Relaxed surfaces of Hf3TeO8 (P-3)

Miller indices refer to the conventional cell with roughly a = 6.3 Å, c = 9.3 Å. A slab's termination, or an adsorbate's site, needn't be the most stable one. Unless it was free, the lattice is the bulk crystal's, which may come from another functional.

A (0001) slab (12 Hf, 32 O and 4 Te atoms), relaxed in r2SCAN:
48
Lattice="6.3787 0 0 -3.1894 5.5241 0 0 0 32.6462" pbc="T T F"
Te 3.189 1.841 7.581
O 3.925 0.388 8.451
O 1.563 1.931 8.451
O 4.08 3.205 8.451
O 0 0 9.835
O 0 3.683 9.912
Hf 0.771 1.848 10.36
Hf -1.974 3.933 10.36
Hf 1.204 5.268 10.36
O 2.219 0.341 10.939
O 4.974 1.751 10.939
O 2.375 3.432 10.939
O 0.812 2.088 12.478
O -1.787 3.777 12.478
O 0.975 5.183 12.478
Hf 1.988 0.245 13.06
Hf 5.173 1.599 13.06
Hf 2.407 3.681 13.06
O 3.189 1.841 13.504
O 0 0 13.595
O -0.917 2.352 14.964
O 1.611 3.554 14.964
O -0.694 5.142 14.964
Te 0 3.683 15.921
Te 3.189 1.841 16.725
O 3.883 0.382 17.682
O 1.579 1.97 17.682
O 4.106 3.172 17.682
O 0 0 19.051
O 0 3.683 19.143
Hf 0.782 1.844 19.586
Hf -1.984 3.925 19.586
Hf 1.202 5.28 19.586
O 2.215 0.341 20.168
O 4.976 1.748 20.168
O 2.377 3.436 20.168
O 0.814 2.092 21.707
O -1.785 3.773 21.707
O 0.971 5.183 21.707
Hf 1.986 0.257 22.286
Hf 5.164 1.591 22.286
Hf 2.419 3.676 22.286
O 3.189 1.841 22.734
O 0 0 22.811
O -0.891 2.319 24.196
O 1.626 3.593 24.196
O -0.735 5.136 24.196
Te 0 3.683 25.066

A (11-21) slab (24 Hf, 64 O and 8 Te atoms), relaxed in r2SCAN:
96
Lattice="11.0483 0 0 -5.5241 9.7545 0 0 0 27.9712" pbc="T T F"
O 2.768 8.181 7.82
O 5.623 8.361 8.395
Te 2.243 6.525 8.485
O -1.903 8.23 8.504
O 1.944 1.11 8.655
O 7.846 3.516 8.734
O 5.258 0.933 8.79
O -0.375 3.699 8.919
O 9.392 1.137 9.128
O 0.561 6.995 9.166
Hf -3.682 8.803 9.194
Te -1.884 4.738 9.289
Hf 4.003 8.886 9.448
Hf 7.076 1.796 9.493
Hf 0.259 1.863 9.601
Hf -0.348 8.804 9.582
Hf 3.608 1.902 9.918
O 3.344 6.818 9.97
O 1.735 9.544 9.984
O 5.435 2.876 10.302
O 1.912 2.904 10.413
O -3.577 7.2 10.521
O -5.079 9.714 10.537
O 3.386 0.05 10.597
O -1.973 4.422 11.133
O 7.498 1.98 11.457
O 3.704 9.055 11.537
O -0.271 2.096 11.642
O -0.055 8.899 11.631
O 3.778 2.176 12.078
Hf 1.834 9.665 12.147
O 2.358 4.851 12.214
O 5.137 4.934 12.277
Te -3.674 6.781 12.334
Hf 5.726 2.972 12.385
Hf 1.62 3.003 12.457
Hf 10.829 0.076 12.552
Te 3.678 6.096 12.59
Hf 3.931 0.11 12.666
Hf 9.23 3.097 12.762
O 5.914 7.875 12.792
O 1.767 0.906 12.987
O -2.372 7.994 12.959
O 5.853 1.005 13.334
O 7.383 3.793 13.295
O -0.02 3.903 13.333
O 8.988 1.1 13.4
O 1.927 8.15 13.509
O 3.598 5.776 14.462
O 0.02 0.268 14.638
O 2.061 3.071 14.571
O 5.195 3.166 14.637
O 3.666 0.378 14.676
O -1.767 3.265 14.984
O -3.152 5.932 15.012
Hf 1.819 1.075 15.209
O -0.39 6.051 15.179
Hf 7.117 4.061 15.305
Hf 0.219 4.095 15.419
Te 1.846 7.83 15.381
Hf 9.429 1.169 15.514
Hf 5.322 1.199 15.587
Te -1.85 7.145 15.637
O 0.387 8.992 15.695
Hf 3.69 4.261 15.825
O 3.166 9.075 15.757
O 7.27 1.995 15.893
O 0.271 2.075 16.329
O 5.579 5.027 16.34
O 1.82 4.87 16.434
O 3.551 2.191 16.514
O -3.551 9.504 16.838
O 7.662 4.121 17.374
O -0.445 4.212 17.434
O -1.948 6.725 17.45
O 9.136 1.267 17.558
O 5.613 1.295 17.669
O 3.789 4.382 17.987
O 2.18 7.107 18.001
Hf 7.44 2.269 18.053
Hf -0.259 2.308 18.37
Hf 5.872 5.122 18.389
Hf 3.972 2.375 18.478
Hf 1.521 5.04 18.523
Te -3.64 9.188 18.682
O 1.656 3.034 18.843
Hf -1.842 5.123 18.778
O 4.964 6.931 18.805
O 0.375 0.472 19.053
O 3.202 0.655 19.237
O 5.79 3.238 19.182
O 9.104 3.061 19.316
O 7.427 5.695 19.467
Te 3.281 7.401 19.486
O -0.098 5.565 19.576
O 2.756 5.744 20.151

A (11-20) slab (24 Hf, 64 O and 8 Te atoms), relaxed in r2SCAN with the first 36 atoms held:
96
Lattice="9.2184 0 0 0 11.0483 0 0 0 27.7575" pbc="T T F"
O 5.962 7.876 11.605
O 0.769 0.34 11.662
Hf 7.867 0.243 11.89
Hf 7.867 7.125 11.894
O 0.769 7.274 12.092
O 3.257 1.969 12.3
O 5.962 3.555 12.268
O 8.449 9.298 12.476
Hf 1.352 5.281 12.678
Hf 1.352 9.448 12.674
O 8.449 5.184 12.906
O 3.257 8.697 12.963
Hf 1.352 1.844 13.095
O 8.449 2.09 13.065
O 3.257 5.907 13.184
O 1.885 0 13.879
O 7.333 0 13.879
O 1.797 3.683 13.879
Te 5.004 3.683 13.879
Te 4.214 7.366 13.879
O 7.421 7.366 13.879
O 5.962 5.141 14.574
O 0.769 8.959 14.693
Hf 7.867 9.205 14.663
O 5.962 2.351 14.794
O 0.769 5.864 14.851
Hf 7.867 1.601 15.083
Hf 7.867 5.767 15.08
O 0.769 1.75 15.281
O 3.257 7.493 15.489
O 5.962 9.08 15.457
O 8.449 3.774 15.666
Hf 1.352 3.923 15.864
Hf 1.352 10.805 15.867
O 8.449 10.709 16.095
O 3.257 3.173 16.152
O 7.827 7.439 7.422
O 7.801 0.014 7.472
Te 4.917 3.741 7.649
O 6.013 2.341 8.248
O 6.018 5.132 8.191
Hf 8.023 9.223 8.313
O 0.883 9.337 8.404
O 0.793 5.767 8.582
Hf 7.959 1.539 8.723
Hf 7.929 5.957 8.702
O 3.354 3.669 8.783
O 0.801 1.731 8.912
O 6.074 8.953 9.05
O 8.483 3.785 9.145
Hf 1.337 3.945 9.452
Hf 1.302 10.86 9.635
O 3.598 7.482 9.666
O 3.264 0.407 9.947
O 8.571 7.64 9.913
O 8.35 10.716 9.892
Hf 1.54 7.334 9.95
Te 4.793 8.798 10.391
O 7.453 1.881 10.659
O 1.976 5.465 10.726
O 7.358 5.549 10.67
O 1.83 9.21 10.75
Te 4.479 1.508 10.893
O 0.768 3.449 11.428
Hf 7.847 3.714 11.44
O 5.646 0.197 11.615
O 3.573 10.852 16.143
Hf 1.372 7.334 16.318
O 8.45 7.6 16.33
Te 4.739 9.54 16.865
O 7.388 1.838 17.008
O 7.242 5.583 17.031
O 1.86 5.499 17.087
O 1.766 9.168 17.098
Te 4.426 2.25 17.366
O 0.647 3.409 17.844
Hf 7.678 3.714 17.807
O 5.955 10.641 17.81
O 0.869 0.332 17.865
Hf 7.917 0.188 18.123
O 5.621 3.566 18.092
Hf 7.882 7.104 18.305
O 0.735 7.263 18.613
O 3.144 2.095 18.708
O 8.417 9.317 18.846
O 5.865 7.38 18.974
Hf 1.259 9.509 19.034
Hf 1.29 5.091 19.055
O 8.425 5.282 19.176
O 8.335 1.711 19.353
Hf 1.196 1.825 19.444
O 3.205 8.707 19.51
O 3.201 5.916 19.567
Te 4.302 7.308 20.108
O 1.391 3.61 20.335
O 1.417 11.034 20.286

A (11-20) slab (36 Hf, 96 O and 12 Te atoms), relaxed in r2SCAN with the first 36 atoms held:
144
Lattice="9.2184 0 0 0 11.0483 0 0 0 34.1362" pbc="T T F"
O 5.962 2.351 14.794
O 0.769 5.864 14.851
Hf 7.867 1.601 15.083
Hf 7.867 5.767 15.08
O 0.769 1.75 15.281
O 3.257 7.493 15.489
O 5.962 9.08 15.457
O 8.449 3.774 15.666
Hf 1.352 3.923 15.864
Hf 1.352 10.805 15.867
O 8.449 10.709 16.095
O 3.257 3.173 16.152
Hf 1.352 7.368 16.284
O 8.449 7.614 16.254
O 3.257 0.383 16.373
Te 4.214 1.841 17.068
O 7.421 1.841 17.068
O 1.885 5.524 17.068
O 7.333 5.524 17.068
O 1.797 9.207 17.068
Te 5.004 9.207 17.068
O 5.962 10.666 17.763
O 0.769 3.435 17.882
Hf 7.867 3.681 17.852
O 0.769 0.34 18.041
O 5.962 7.876 17.984
Hf 7.867 0.243 18.269
Hf 7.867 7.125 18.273
O 0.769 7.274 18.471
O 5.962 3.555 18.647
O 3.257 1.969 18.679
O 8.449 9.298 18.855
Hf 1.352 5.281 19.057
Hf 1.352 9.448 19.053
O 8.449 5.184 19.285
O 3.257 8.697 19.342
O 7.833 7.475 7.425
O 7.829 0.042 7.466
Te 4.927 3.761 7.632
O 6.024 2.359 8.216
O 6.032 5.15 8.176
Hf 8.017 9.26 8.321
O 0.873 9.356 8.45
O 0.792 5.794 8.583
Hf 7.973 1.561 8.725
Hf 7.935 5.981 8.689
O 3.369 3.68 8.776
O 0.81 1.745 8.939
O 6.053 9.003 9.016
O 8.498 3.803 9.137
Hf 1.354 3.969 9.448
O 3.565 7.515 9.575
Hf 1.28 10.875 9.69
O 3.275 0.385 9.879
O 8.565 7.678 9.915
O 8.317 10.763 9.912
Hf 1.531 7.363 9.95
Te 4.763 8.792 10.34
O 7.411 1.925 10.647
O 1.998 5.487 10.721
O 7.385 5.572 10.652
Te 4.478 1.496 10.816
O 1.836 9.222 10.787
O 0.79 3.462 11.41
Hf 7.88 3.75 11.416
O 5.894 7.767 11.491
O 5.633 0.195 11.592
O 0.749 0.34 11.709
Hf 7.742 0.319 11.912
Hf 7.852 7.175 11.868
O 0.801 7.267 12.094
O 3.295 1.865 12.241
O 6.004 3.542 12.259
O 8.39 9.326 12.485
Hf 1.37 5.293 12.68
Hf 1.327 9.433 12.715
O 8.462 5.184 12.888
O 8.468 2.076 13.042
O 3.221 8.674 12.986
Hf 1.379 1.817 13.096
O 3.271 5.887 13.222
O 7.295 0.006 13.908
O 1.794 3.665 13.855
Te 5.023 3.681 13.857
Te 4.216 7.375 13.876
O 7.42 7.365 13.867
O 1.902 11.045 13.895
O 5.967 5.137 14.567
O 0.754 8.956 14.71
Hf 7.85 9.208 14.665
O 8.465 2.093 19.427
Hf 1.369 1.841 19.471
O 3.251 5.911 19.569
O 7.317 0.003 20.241
O 1.924 11.042 20.228
O 1.799 3.683 20.27
Te 5.003 3.673 20.26
Te 4.195 7.367 20.279
O 7.425 7.383 20.281
O 5.948 5.162 20.914
Hf 7.84 9.231 21.04
O 0.75 8.973 21.094
O 5.998 2.374 21.15
O 0.756 5.865 21.248
Hf 7.891 1.615 21.421
Hf 7.849 5.755 21.456
O 0.829 1.723 21.652
O 3.215 7.506 21.877
O 5.924 9.183 21.895
O 8.418 3.782 22.043
Hf 1.477 10.729 22.225
Hf 1.366 3.873 22.268
O 8.47 10.709 22.427
O 3.586 10.854 22.544
O 3.325 3.281 22.646
Hf 1.338 7.299 22.72
O 8.429 7.586 22.726
O 7.383 1.827 23.35
Te 4.74 9.552 23.321
O 7.22 5.561 23.416
O 1.834 5.476 23.484
O 1.807 9.123 23.489
Te 4.455 2.256 23.796
O 0.902 0.286 24.224
O 0.654 3.37 24.221
Hf 7.687 3.685 24.186
O 5.943 10.663 24.257
Hf 7.938 0.174 24.447
O 5.654 3.534 24.562
Hf 7.864 7.079 24.688
O 0.72 7.246 24.999
O 3.165 2.045 25.12
O 8.409 9.303 25.197
Hf 1.283 5.067 25.447
O 5.849 7.369 25.36
Hf 1.245 9.487 25.411
O 8.426 5.254 25.553
O 8.345 1.693 25.686
Hf 1.201 1.789 25.815
O 3.194 8.689 25.92
O 3.187 5.898 25.96
Te 4.291 7.287 26.505
O 1.385 3.573 26.711
O 1.389 11.006 26.671

A (10-10) slab (12 Hf, 32 O and 4 Te atoms), relaxed in r2SCAN:
48
Lattice="6.3787 0 0 0 9.2184 0 0 0 26.8694" pbc="T T F"
O 2.429 6.34 7.915
O 5.543 6.846 8.016
Te 0.679 5.709 8.307
O 3.897 0.462 8.645
O 0.137 1.769 8.767
Hf 3.833 7.683 8.92
O 1.718 8.431 9.104
Hf 1.908 1.143 9.256
Hf 5.202 1.271 10.238
O 0.689 5.948 10.16
O 5.342 8.354 10.407
O 3.182 1.947 10.603
O 3.182 7.131 10.736
O 5.654 3.141 10.973
Hf 1.187 7.792 11.009
O 0.944 0.718 11.072
Hf 4.385 7.853 12.323
O 4.554 0.757 12.382
Te 6.348 4.145 12.37
Hf 2.446 1.379 12.484
O 1.606 3.24 12.573
O 6.361 7.337 12.564
O 2.362 8.444 12.748
O 4.097 5.963 13.103
O 5.471 3.255 13.766
O 0.827 0.775 14.121
O 3.207 1.882 14.305
O 1.583 5.979 14.296
Hf 0.744 7.84 14.386
Hf 5.184 1.365 14.546
Te 3.22 5.073 14.5
O 5.014 8.461 14.487
O 2.246 8.5 15.797
Hf 2.002 1.427 15.86
O 3.914 6.077 15.896
O 0.007 2.088 16.133
O 0.008 7.271 16.267
O 4.226 0.864 16.462
Hf 4.366 7.948 16.631
O 2.5 3.271 16.709
Hf 1.281 8.075 17.613
O 1.472 0.787 17.766
Hf 5.735 1.535 17.95
O 3.052 7.45 18.103
O 5.672 8.756 18.224
Te 2.511 3.509 18.562
O 4.025 2.372 18.853
O 0.76 2.878 18.954

A (11-20) slab (24 Hf, 64 O and 8 Te atoms), relaxed in r2SCAN with the first 54 atoms held:
96
Lattice="9.2184 0 0 0 11.0483 0 0 0 30.979" pbc="T T F"
O 1.885 0 12.3
O 7.333 0 12.3
O 1.797 3.683 12.3
Te 5.004 3.683 12.3
Te 4.214 7.366 12.3
O 7.421 7.366 12.3
O 5.962 5.141 12.995
O 0.769 8.959 13.114
Hf 7.867 9.205 13.084
O 5.962 2.351 13.216
O 0.769 5.864 13.273
Hf 7.867 1.601 13.505
Hf 7.867 5.767 13.501
O 0.769 1.75 13.703
O 3.257 7.493 13.911
O 5.962 9.08 13.879
O 8.449 3.774 14.087
Hf 1.352 3.923 14.285
Hf 1.352 10.805 14.289
O 8.449 10.709 14.517
O 3.257 3.173 14.574
Hf 1.352 7.368 14.706
O 8.449 7.614 14.675
O 3.257 0.383 14.794
Te 4.214 1.841 15.489
O 7.421 1.841 15.489
O 1.885 5.524 15.489
O 7.333 5.524 15.489
O 1.797 9.207 15.489
Te 5.004 9.207 15.489
O 5.962 10.666 16.185
O 0.769 3.435 16.304
Hf 7.867 3.681 16.273
O 5.962 7.876 16.405
O 0.769 0.34 16.462
Hf 7.867 0.243 16.69
Hf 7.867 7.125 16.694
O 0.769 7.274 16.892
O 3.257 1.969 17.1
O 5.962 3.555 17.068
O 8.449 9.298 17.276
Hf 1.352 5.281 17.478
Hf 1.352 9.448 17.474
O 8.449 5.184 17.706
O 3.257 8.697 17.763
Hf 1.352 1.844 17.895
O 8.449 2.09 17.865
O 3.257 5.907 17.984
O 1.885 0 18.679
O 7.333 0 18.679
O 1.797 3.683 18.679
Te 5.004 3.683 18.679
Te 4.214 7.366 18.679
O 7.421 7.366 18.679
O 7.922 8.238 8.46
Te 6.136 8.746 8.493
O 7.698 1.887 9.125
O 7.771 5.439 9.059
O 6.35 10.419 9.291
Hf 7.929 3.69 9.939
O 5.885 7.686 10.022
O 0.852 3.612 10.059
O 0.694 0.228 10.174
Hf 7.868 0.306 10.282
Hf 7.951 7.037 10.264
O 0.797 7.222 10.533
O 6 3.581 10.732
O 8.453 9.272 10.985
Hf 1.265 5.317 11.206
Hf 1.278 9.391 11.171
O 3.164 8.641 11.359
Hf 1.187 1.886 11.519
O 8.415 5.138 11.489
O 8.467 2.132 11.573
O 3.259 5.876 11.593
O 5.96 5.172 19.386
O 0.752 8.916 19.406
O 0.803 5.91 19.49
Hf 8.031 9.162 19.46
O 6.054 2.408 19.62
Hf 7.94 1.657 19.808
Hf 7.953 5.732 19.773
O 0.765 1.776 19.994
O 3.218 7.467 20.247
O 8.422 3.826 20.446
Hf 1.267 4.011 20.715
Hf 1.351 10.742 20.697
O 8.524 10.82 20.805
O 8.366 7.436 20.92
O 3.333 3.362 20.957
Hf 1.289 7.358 21.04
O 2.868 0.629 21.688
O 1.447 5.609 21.92
O 1.52 9.161 21.854
Te 3.082 2.303 22.486
O 1.297 2.81 22.518

A (12-32) slab (36 Hf, 96 O and 12 Te atoms), relaxed in r2SCAN with the first 54 atoms held:
144
Lattice="11.2101 0 0 3.9509 15.2355 0 0 0 27.8295" pbc="T T F"
O 1.649 2.027 11.556
Hf 9.415 3.98 11.687
O 5.819 6.857 11.869
O 5.391 1.154 12.157
Hf 1.795 4.032 12.338
O 9.561 5.985 12.47
O 12.688 6.045 12.539
Hf 3.372 0.949 12.555
O 7.75 13.901 12.649
Hf 11.228 1.192 12.652
O 12.469 10.423 12.722
Te 7.095 0.71 12.81
O 9.474 10.424 12.783
O 6.03 10.885 12.791
O 10.78 14.086 12.834
O 3.365 2.939 13.137
O 11.131 3.4 13.144
Te 13.511 13.114 13.118
O 13.777 14.973 13.093
O 8.137 3.401 13.206
Hf 9.377 12.632 13.276
O 5.596 15.158 13.279
O 7.917 7.778 13.388
Hf 6.023 12.875 13.373
O 11.045 7.838 13.458
Hf 7.6 9.792 13.589
O 4.004 12.669 13.771
O 3.576 6.966 14.059
Hf 11.19 9.844 14.24
O 7.746 11.797 14.371
O 10.873 11.857 14.441
Hf 12.768 6.761 14.457
O 6.703 0.999 14.624
O 1.984 4.478 14.551
Hf 9.413 7.004 14.554
O 3.709 1 14.685
O 11.475 1.461 14.693
O 5.014 4.663 14.736
Te 5.28 6.522 14.712
Te 7.745 3.69 15.02
O 8.011 5.549 14.995
O 12.76 8.75 15.039
O 9.316 9.212 15.046
O 6.322 9.213 15.108
Hf 3.612 3.208 15.177
O 11.041 5.734 15.181
Hf 11.467 3.451 15.274
O 6.103 13.59 15.29
O 9.23 13.65 15.36
Hf 1.835 0.368 15.491
O 9.449 3.246 15.673
O 12.972 12.778 15.96
Hf 5.424 0.42 16.142
O 1.98 2.373 16.273
O 8.812 1.734 7.583
O 9.222 5.602 7.947
O 1.489 4.552 8.011
Te 7.027 1.582 8.062
O 6.558 3.407 8.256
O 3.027 2.236 8.652
Te 3.183 4.091 8.694
O 9.227 9.565 8.667
Hf 10.852 4.529 8.849
Hf 9.476 7.662 8.792
O 13.949 14.552 8.811
O 11.365 2.26 8.962
Hf 7.535 5.022 9.055
O 5.83 14.259 9.057
O 5.479 5.849 9.241
O 11.131 6.587 9.32
O 7.706 7.109 9.418
Hf 9.722 1.169 9.491
Hf 1.727 0.983 9.641
O 9.13 3.662 9.607
O 4.376 11.491 9.568
O 7.567 1.101 9.788
O 7.315 11.439 9.786
Hf 4.018 13.439 9.835
O 5.01 8.782 10.062
O 11.136 10.669 10.297
O 2.865 4.392 10.525
Te 4.6 6.991 10.465
Hf 9.092 10.399 10.532
Hf 7.412 13.46 10.531
O 3.407 0.268 10.625
Hf 5.75 10.615 10.685
O 0.179 0.134 10.77
O 9.654 8.109 10.815
O 11.265 4.639 10.856
O 12.596 8.314 10.942
Te 12.806 10.177 10.897
O 7.712 5.081 11.024
O 9.111 12.437 11.162
O 13.857 12.829 11.295
O 5.675 12.93 11.324
O 9.739 1.962 11.443
Hf 11.253 6.856 11.401
O 7.459 9.325 11.397
Hf 7.865 7.105 11.533
Hf 10.926 12.531 16.297
O 5.101 2.438 16.386
O 11.332 10.311 16.433
Hf 7.537 12.779 16.429
O 1.906 6.705 16.506
O 4.934 6.807 16.534
O 9.679 7.198 16.668
O 11.078 14.555 16.806
Te 5.984 9.459 16.932
O 6.195 11.322 16.888
O 9.136 11.526 17.014
O 7.526 14.996 16.974
O 3.45 4.266 17.059
Hf 13.041 9.02 17.145
O 11.433 4.132 17.205
O 0.764 0.007 17.305
Hf 11.379 6.175 17.299
Hf 9.699 9.237 17.298
Te 14.191 12.645 17.365
O 7.654 8.967 17.533
O 13.78 10.853 17.767
O 7.273 3.299 18.042
Hf 3.562 6.196 17.995
O 11.475 8.196 18.043
O 5.709 0.738 18.222
Hf 1.903 3.417 18.189
Hf 5.118 3.231 18.339
O 3.204 8.144 18.261
O 11.085 12.527 18.412
O 7.659 13.049 18.509
O 13.311 13.787 18.588
O 1.751 5.376 18.772
Hf 11.256 14.614 18.775
O 3.475 2.14 18.867
O 4.842 5.084 19.018
Hf 9.315 11.974 19.037
Hf 7.939 15.107 18.98
Te 0.447 0.309 19.136
O 0.603 2.164 19.177
O 9.564 10.07 19.163
O 8.282 0.993 19.574
Te 7.813 2.818 19.767
O 6.091 15.084 19.819
O 9.569 14.034 19.883
O 6.028 2.666 20.246
